Relaxed structures from a DFT study of SiMe3(NHSiMe3) adsorbed on 4H-SiC(0001), with one OH on each top Si atom

They can include metastable forms and reference structures, such as a clean host or a free molecule. Learned potentials proposed many of the starting structures, and made any amorphous part.

A slab (C94H63NO22Si90), relaxed in r2SCAN+rVV10 with the first 66 atoms held:
270
Lattice="14.0911 0 0 -4.026 12.7843 0 0 0 35" pbc="T T F"
H 0 0 5
H 3.02 0.581 5
H 6.039 1.162 5
H 9.059 1.743 5
H 12.078 2.324 5
H 1.007 2.905 5
H 4.026 3.486 5
H 7.046 4.067 5
H 10.065 4.649 5
H -1.006 5.23 5
H 2.013 5.811 5
H 5.033 6.392 5
H 8.052 6.973 5
H 11.072 7.554 5
H 0 8.135 5
H 3.02 8.716 5
H 6.039 9.297 5
H 9.059 9.879 5
H -2.013 10.46 5
H 1.007 11.041 5
H 4.026 11.622 5
H 7.046 12.203 5
C 0 0 6.098
C 3.019 0.581 6.098
C 6.039 1.162 6.098
C 9.059 1.743 6.098
C 12.078 2.324 6.098
C 1.006 2.906 6.098
C 4.026 3.487 6.098
C 7.045 4.068 6.098
C 10.065 4.649 6.098
C -1.006 5.23 6.098
C 2.013 5.811 6.098
C 5.032 6.392 6.098
C 8.052 6.973 6.098
C 11.072 7.554 6.098
C 0 8.136 6.098
C 3.019 8.717 6.098
C 6.039 9.298 6.098
C 9.059 9.879 6.098
C -2.013 10.46 6.098
C 1.006 11.041 6.098
C 4.026 11.622 6.098
C 7.045 12.203 6.098
Si 9.394 0 6.729
Si 12.414 0.581 6.729
Si 1.342 1.162 6.729
Si 4.362 1.743 6.729
Si 7.381 2.324 6.729
Si 10.4 2.906 6.729
Si -0.671 3.487 6.729
Si 2.349 4.068 6.729
Si 5.368 4.649 6.729
Si 8.387 5.23 6.729
Si 11.407 5.811 6.729
Si 0.336 6.392 6.729
Si 3.355 6.973 6.729
Si 6.375 7.554 6.729
Si 9.394 8.136 6.729
Si -1.677 8.717 6.729
Si 1.342 9.298 6.729
Si 4.362 9.879 6.729
Si 7.381 10.46 6.729
Si 10.4 11.041 6.729
Si -0.671 11.622 6.729
Si 2.349 12.203 6.729
C 9.395 -0.001 8.617
C 12.413 0.582 8.617
C 1.343 1.161 8.617
C 4.361 1.744 8.617
C 7.382 2.324 8.617
C 10.4 2.906 8.617
C -0.67 3.486 8.617
C 2.348 4.069 8.617
C 5.369 4.648 8.617
C 8.387 5.231 8.617
C 11.408 5.81 8.617
C 0.335 6.393 8.617
C 3.356 6.972 8.617
C 6.374 7.555 8.617
C 9.395 8.135 8.617
C -1.678 8.717 8.617
C 1.343 9.297 8.617
C 4.361 9.879 8.617
C 7.381 10.459 8.617
C 10.399 11.042 8.616
C -0.671 11.621 8.617
C 2.348 12.204 8.617
Si 14.089 0.001 9.246
Si 3.02 0.58 9.245
Si 6.038 1.163 9.245
Si 9.059 1.742 9.245
Si 12.077 2.325 9.245
Si 1.007 2.904 9.246
Si 4.025 3.487 9.245
Si 7.046 4.066 9.245
Si 10.064 4.65 9.246
Si -1.006 5.229 9.246
Si 2.012 5.812 9.246
Si 5.033 6.391 9.245
Si 8.051 6.974 9.246
Si 11.072 7.553 9.246
Si -0.001 8.136 9.245
Si 3.02 8.715 9.245
Si 6.038 9.298 9.246
Si 9.059 9.877 9.246
Si -2.015 10.461 9.245
Si 1.007 11.04 9.245
Si 4.025 11.623 9.246
Si 7.046 12.202 9.246
C 14.088 0.003 11.129
C 3.023 0.578 11.128
C 6.036 1.165 11.128
C 9.062 1.74 11.128
C 12.075 2.327 11.129
C 1.01 2.902 11.129
C 4.024 3.489 11.128
C 7.049 4.064 11.129
C 10.063 4.652 11.129
C -1.004 5.226 11.129
C 2.011 5.814 11.129
C 5.036 6.388 11.129
C 8.05 6.976 11.129
C 11.075 7.55 11.129
C -0.002 8.137 11.129
C 3.023 8.713 11.129
C 6.037 9.3 11.129
C 9.062 9.875 11.129
C -2.017 10.463 11.127
C 1.01 11.037 11.127
C 4.024 11.624 11.129
C 7.048 12.199 11.129
Si 7.713 0.585 11.763
Si 10.74 1.156 11.764
Si -0.34 1.747 11.765
Si 2.688 2.319 11.765
Si 5.7 2.909 11.764
Si 8.727 3.481 11.764
Si 11.738 4.071 11.764
Si 0.675 4.643 11.764
Si 3.687 5.233 11.763
Si 6.714 5.806 11.764
Si 9.726 6.396 11.765
Si -1.338 6.967 11.765
Si 1.674 7.558 11.765
Si 4.701 8.13 11.764
Si 7.713 8.72 11.764
Si 10.74 9.292 11.764
Si -0.341 9.883 11.759
Si 2.688 10.454 11.764
Si 5.7 11.044 11.764
Si 8.727 11.617 11.765
Si -2.353 12.208 11.763
Si 0.675 12.779 11.763
C -0.352 9.888 13.646
C 7.702 0.589 13.653
C 10.742 1.145 13.655
C -0.35 1.751 13.656
C 2.691 2.307 13.657
C 5.689 2.913 13.655
C 8.729 3.47 13.656
C 11.728 4.075 13.654
C 0.678 4.632 13.656
C 3.678 5.237 13.654
C 6.717 5.794 13.656
C 9.716 6.4 13.657
C -1.334 6.956 13.659
C 1.664 7.562 13.658
C 4.703 8.119 13.656
C 7.703 8.724 13.656
C 10.742 9.281 13.656
C 2.689 10.442 13.657
C 5.689 11.048 13.656
C 8.729 11.605 13.656
C -2.363 12.212 13.654
C 0.678 12.767 13.656
Si 14.07 0.006 14.265
Si 3.023 0.558 14.267
Si 6.018 1.168 14.263
Si 9.062 1.72 14.264
Si 12.056 2.33 14.265
Si 1.01 2.882 14.266
Si 4.006 3.491 14.265
Si 7.049 4.044 14.265
Si 10.044 4.654 14.265
Si -1.003 5.205 14.266
Si 1.994 5.815 14.262
Si 5.037 6.369 14.264
Si 8.032 6.978 14.266
Si 11.076 7.532 14.268
Si -0.021 8.146 14.258
Si 3.024 8.694 14.269
Si 6.019 9.303 14.263
Si 9.062 9.856 14.266
Si -2.035 10.467 14.26
Si 1.007 11.016 14.259
Si 4.004 11.629 14.262
Si 7.049 12.18 14.267
O 2.991 0.43 15.914
O 5.889 1.152 15.91
O 9.031 1.595 15.913
O 11.926 2.318 15.913
O 0.979 2.761 15.914
O 3.881 3.477 15.913
O 7.018 3.921 15.913
O 9.916 4.642 15.914
O -1.046 5.068 15.913
O 1.872 5.79 15.909
O 5.003 6.249 15.913
O 7.904 6.966 15.914
O 11.042 7.406 15.917
O -0.143 8.167 15.907
O 3.017 8.577 15.925
O 5.888 9.278 15.911
O 9.03 9.729 15.914
O -2.161 10.457 15.908
O 0.958 10.871 15.906
O 3.871 11.624 15.908
O 7.017 12.055 15.915
O 9.917 12.778 15.914
H 3.83 0.677 16.334
H 0.219 0.79 16.328
H 9.873 1.841 16.326
H 6.256 1.944 16.333
H 1.818 3.014 16.329
H 12.286 3.12 16.323
H 7.86 4.171 16.326
H 4.254 4.27 16.329
H 10.284 5.439 16.326
H 5.844 6.498 16.328
H 2.279 6.556 16.341
H -2.213 7.657 16.34
H 8.273 7.762 16.328
H 3.89 8.767 16.306
H 0.177 9 16.292
H 9.868 9.98 16.333
H 6.263 10.061 16.344
H 1.787 11.112 16.346
H -1.799 11.256 16.324
H 7.857 12.305 16.33
H 4.245 12.417 16.325
H -0.207 5.276 16.352
H 0.289 6.757 17.774
H 4.391 10.321 17.916
H 2.088 12.338 18.022
H 1.969 8.885 18.139
H -1.381 9.386 18.096
C 0.255 6.655 18.859
C 4.383 10.305 19.008
H -0.659 6.111 19.116
N 1.703 9.166 19.078
C 1.971 12.164 19.093
H 1.109 6.052 19.176
C -1.287 9.265 19.178
H 4.828 9.365 19.343
H 5.025 11.123 19.346
H 0.906 12.253 19.325
H -2.177 8.738 19.533
H 6.515 0.196 19.606
Si 0.281 8.349 19.648
H -1.3 10.266 19.619
Si 2.642 10.504 19.658
C 0.295 8.155 21.506
C 2.669 10.539 21.526
H -0.544 7.517 21.796
H 1.212 7.679 21.858
H 3.391 11.293 21.853
H 0.181 9.101 22.038
H 2.969 9.582 21.956
H 1.704 10.813 21.954

A slab (C94H63NO22Si90), relaxed in r2SCAN+rVV10 with the first 66 atoms held:
270
Lattice="14.0911 0 0 -4.026 12.7843 0 0 0 35" pbc="T T F"
H 0 0 5
H 3.02 0.581 5
H 6.039 1.162 5
H 9.059 1.743 5
H 12.078 2.324 5
H 1.007 2.905 5
H 4.026 3.486 5
H 7.046 4.067 5
H 10.065 4.649 5
H -1.006 5.23 5
H 2.013 5.811 5
H 5.033 6.392 5
H 8.052 6.973 5
H 11.072 7.554 5
H 0 8.135 5
H 3.02 8.716 5
H 6.039 9.297 5
H 9.059 9.879 5
H -2.013 10.46 5
H 1.007 11.041 5
H 4.026 11.622 5
H 7.046 12.203 5
C 0 0 6.098
C 3.019 0.581 6.098
C 6.039 1.162 6.098
C 9.059 1.743 6.098
C 12.078 2.324 6.098
C 1.006 2.906 6.098
C 4.026 3.487 6.098
C 7.045 4.068 6.098
C 10.065 4.649 6.098
C -1.006 5.23 6.098
C 2.013 5.811 6.098
C 5.032 6.392 6.098
C 8.052 6.973 6.098
C 11.072 7.554 6.098
C 0 8.136 6.098
C 3.019 8.717 6.098
C 6.039 9.298 6.098
C 9.059 9.879 6.098
C -2.013 10.46 6.098
C 1.006 11.041 6.098
C 4.026 11.622 6.098
C 7.045 12.203 6.098
Si 9.394 0 6.729
Si 12.414 0.581 6.729
Si 1.342 1.162 6.729
Si 4.362 1.743 6.729
Si 7.381 2.324 6.729
Si 10.4 2.906 6.729
Si -0.671 3.487 6.729
Si 2.349 4.068 6.729
Si 5.368 4.649 6.729
Si 8.387 5.23 6.729
Si 11.407 5.811 6.729
Si 0.336 6.392 6.729
Si 3.355 6.973 6.729
Si 6.375 7.554 6.729
Si 9.394 8.136 6.729
Si -1.677 8.717 6.729
Si 1.342 9.298 6.729
Si 4.362 9.879 6.729
Si 7.381 10.46 6.729
Si 10.4 11.041 6.729
Si -0.671 11.622 6.729
Si 2.349 12.203 6.729
C 9.395 -0.001 8.617
C 12.413 0.582 8.617
C 1.343 1.161 8.617
C 4.361 1.744 8.617
C 7.382 2.324 8.617
C 10.4 2.906 8.617
C -0.67 3.486 8.617
C 2.348 4.069 8.617
C 5.369 4.648 8.617
C 8.387 5.231 8.617
C 11.408 5.81 8.617
C 0.335 6.393 8.617
C 3.356 6.973 8.617
C 6.374 7.555 8.617
C 9.395 8.135 8.617
C -1.678 8.717 8.617
C 1.343 9.297 8.617
C 4.361 9.88 8.617
C 7.382 10.459 8.617
C 10.4 11.042 8.617
C -0.67 11.621 8.617
C 2.348 12.204 8.617
Si -0.001 0.001 9.245
Si 3.021 0.58 9.245
Si 6.038 1.163 9.246
Si 9.059 1.742 9.245
Si 12.077 2.326 9.245
Si 1.008 2.904 9.245
Si 4.025 3.487 9.245
Si 7.046 4.067 9.246
Si 10.064 4.65 9.245
Si -1.006 5.229 9.245
Si 2.012 5.812 9.245
Si 5.033 6.391 9.246
Si 8.051 6.974 9.246
Si 11.073 7.553 9.245
Si -0.001 8.136 9.246
Si 3.021 8.715 9.246
Si 6.038 9.298 9.246
Si 9.06 9.877 9.245
Si -2.014 10.461 9.245
Si 1.008 11.04 9.246
Si 4.025 11.623 9.246
Si 7.046 12.202 9.245
C -0.001 0.003 11.128
C 3.024 0.577 11.128
C 6.037 1.165 11.129
C 9.062 1.74 11.128
C 12.076 2.327 11.127
C 1.01 2.902 11.127
C 4.024 3.489 11.128
C 7.049 4.064 11.129
C 10.063 4.651 11.128
C -1.003 5.226 11.128
C 2.011 5.814 11.128
C 5.036 6.389 11.129
C 8.05 6.976 11.13
C 11.075 7.551 11.128
C -0.002 8.138 11.129
C 3.024 8.713 11.13
C 6.037 9.3 11.13
C 9.062 9.875 11.129
C -2.015 10.462 11.129
C 1.011 11.037 11.13
C 4.024 11.625 11.129
C 7.049 12.2 11.128
Si 7.713 0.585 11.764
Si 10.74 1.158 11.763
Si -0.339 1.748 11.762
Si 2.688 2.319 11.763
Si 5.7 2.909 11.764
Si 8.727 3.482 11.763
Si 11.739 4.072 11.764
Si 0.675 4.644 11.763
Si 3.686 5.233 11.763
Si 6.714 5.806 11.764
Si 9.727 6.396 11.763
Si -1.337 6.968 11.764
Si 1.674 7.558 11.764
Si 4.702 8.13 11.767
Si 7.714 8.721 11.766
Si 10.74 9.292 11.764
Si -0.339 9.883 11.765
Si 2.689 10.454 11.766
Si 5.7 11.045 11.763
Si 8.728 11.616 11.762
Si -2.351 12.207 11.762
Si 0.676 12.779 11.765
C 7.703 0.59 13.655
C 10.743 1.147 13.655
C -0.35 1.752 13.652
C 2.691 2.307 13.654
C 5.69 2.914 13.656
C 8.73 3.471 13.654
C 11.729 4.075 13.655
C 0.678 4.632 13.654
C 3.675 5.237 13.652
C 6.717 5.795 13.656
C 9.717 6.399 13.654
C -1.335 6.957 13.656
C 1.664 7.562 13.655
C 4.706 8.118 13.66
C 7.704 8.726 13.66
C 10.743 9.281 13.657
C -0.349 9.887 13.657
C 2.693 10.443 13.659
C 5.69 11.05 13.653
C 8.732 11.605 13.652
C -2.361 12.21 13.653
C 0.679 12.768 13.657
Si 14.072 0.007 14.258
Si 3.024 0.558 14.264
Si 6.019 1.168 14.266
Si 9.062 1.722 14.263
Si 12.058 2.33 14.265
Si 1.011 2.882 14.263
Si 4.004 3.492 14.264
Si 7.05 4.046 14.266
Si 10.045 4.654 14.264
Si -1.002 5.207 14.264
Si 1.992 5.816 14.264
Si 5.036 6.366 14.265
Si 8.034 6.978 14.263
Si 11.076 7.531 14.264
Si -0.02 8.141 14.265
Si 3.024 8.692 14.268
Si 6.019 9.307 14.266
Si 9.064 9.858 14.269
Si -2.033 10.466 14.264
Si 1.012 11.018 14.268
Si 4.007 11.63 14.265
Si 7.051 12.181 14.257
O 2.992 0.433 15.913
O 5.891 1.155 15.914
O 9.018 1.601 15.91
O 11.933 2.315 15.913
O 0.981 2.758 15.912
O 3.873 3.481 15.912
O 7.018 3.928 15.914
O 9.919 4.639 15.913
O -1.03 5.084 15.913
O 1.863 5.806 15.912
O 4.989 6.223 15.911
O 7.917 6.958 15.911
O 11.045 7.408 15.913
O -0.149 8.13 15.914
O 2.986 8.559 15.916
O 5.89 9.312 15.915
O 9.05 9.742 15.922
O -2.166 10.455 15.914
O 0.979 10.891 15.916
O 3.885 11.621 15.914
O 7.028 12.049 15.904
O 9.92 12.782 15.905
H 3.834 0.68 16.327
H 0.219 0.794 16.323
H 6.265 1.947 16.33
H 9.837 1.884 16.346
H 1.825 3.002 16.323
H 12.305 3.109 16.328
H 7.858 4.181 16.329
H 4.231 4.285 16.32
H -0.187 5.332 16.323
H 10.29 5.433 16.327
H 2.228 6.606 16.322
H -2.202 7.654 16.324
H 8.315 7.736 16.33
H 3.822 8.799 16.344
H 0.22 8.927 16.326
H 9.91 9.97 16.311
H 6.223 10.126 16.328
H 1.819 11.137 16.336
H -1.803 11.253 16.328
H 7.866 12.315 16.316
H 4.237 12.423 16.331
H 5.826 6.428 16.354
H 6.278 7.806 17.798
H 10.272 0.31 17.937
H 4.138 10.224 18.086
H 9.318 12.04 18.166
H 7.624 9.985 18.544
C 6.118 7.621 18.862
C 10.279 0.406 19.024
H 5.294 6.911 18.963
C 4.099 9.918 19.135
H 3.296 9.183 19.248
C 9.175 12.277 19.223
H 10.562 1.432 19.277
H 7.019 7.154 19.267
N 7.041 10.322 19.302
H 9.255 0.25 19.375
H 13.472 0.542 19.361
Si 5.749 9.241 19.714
H 3.815 10.801 19.715
H 9.884 11.671 19.793
Si 7.423 11.943 19.786
C 5.648 8.971 21.562
C 7.308 12.12 21.644
H 4.885 8.221 21.789
H 11.709 0.317 21.947
H 6.599 8.612 21.96
H 6.278 12.048 22
H 5.382 9.879 22.104
H 7.896 11.36 22.162
